Relaxed surfaces of Fr4SrCdPo4 (I222)

Miller indices refer to the conventional cell with roughly a = 8.4 Å, b = 16.0 Å, c = 7.8 Å. A slab's termination, or an adsorbate's site, needn't be the most stable one. Unless it was free, the lattice is the bulk crystal's, which may come from another functional.

A (010) slab (2 Cd, 8 Fr, 8 Po and 2 Sr atoms), relaxed in r2SCAN+rVV10:
20
Lattice="7.7996 0 0 0 8.3841 0 0 0 29.3376" pbc="T T F"
Fr 1.937 1.488 8.369
Fr 5.863 6.896 8.369
Po 6.026 2.494 8.945
Po 1.773 5.89 8.945
Cd 0 4.192 10.657
Sr 3.9 4.192 10.689
Po 1.748 2.497 12.388
Po 6.052 5.887 12.388
Fr 5.823 1.415 12.996
Fr 1.976 6.969 12.996
Fr 1.923 2.777 16.342
Fr 5.876 5.607 16.342
Po 5.647 1.695 16.949
Po 2.152 6.689 16.949
Sr 0 0 18.649
Cd 3.9 0 18.681
Po 2.126 1.698 20.393
Po 5.673 6.686 20.393
Fr 5.837 2.704 20.968
Fr 1.963 5.681 20.968

A (110) slab (2 Cd, 8 Fr, 8 Po and 2 Sr atoms), relaxed in r2SCAN+rVV10:
20
Lattice="7.7996 0 0 3.8998 9.0315 0 0 0 31.2112" pbc="T T F"
Fr 5.823 0.872 8.594
Po 2.106 0.802 9.637
Fr 5.842 5.77 10.554
Po 9.57 6.818 11.118
Cd 3.867 0.026 11.906
Sr 0.028 0.036 11.979
Po 5.657 2.364 12.538
Fr 1.937 3.435 13.146
Po 6.077 8.26 14.235
Fr 9.787 8.298 15.434
Fr 5.887 4.625 15.777
Po 2.177 4.663 16.977
Fr 1.937 0.457 18.065
Po 5.657 1.528 18.673
Sr 7.827 3.856 19.232
Cd 3.867 3.865 19.305
Po 5.67 6.105 20.094
Fr 9.742 7.153 20.657
Po 2.106 3.089 21.574
Fr 5.823 3.019 22.618

A (211) slab (3 Cd, 12 Fr, 12 Po and 3 Sr atoms), relaxed in r2SCAN+rVV10 with the first 10 atoms held:
30
Lattice="9.8375 0 0 -0.0809 14.7796 0 0 0 25.9859" pbc="T T F"
Po 4.366 4.035 11.948
Cd 1.546 3.096 12.183
Fr 9.691 11.206 12.405
Fr 6.93 7.275 13.005
Fr 7.531 1.981 13.143
Po 3.243 9.304 13.146
Po 1.549 0.292 13.199
Fr 4.719 12.89 13.778
Po 0.117 4.942 14.038
Sr 3.092 6.191 13.982
Po 1.302 12.49 8.537
Fr 6.806 5.087 8.896
Cd 8.544 11.469 9.032
Po 7.945 8.725 9.434
Fr 3.781 0.889 9.549
Fr 4.45 10.434 9.545
Po 0.257 3.203 9.556
Sr 9.755 0.053 10.232
Fr 1.438 6.829 10.28
Po 6.771 13.402 10.418
Po 7.416 10.345 15.655
Fr 3.318 2.574 15.86
Cd 4.622 9.26 15.859
Fr 0.084 13.468 16.39
Fr 0.76 8.215 16.678
Po 6.562 0.59 16.765
Po 4.605 6.461 16.806
Fr 7.71 4.23 17.271
Po 3.01 11.176 17.432
Sr 5.905 12.354 17.704
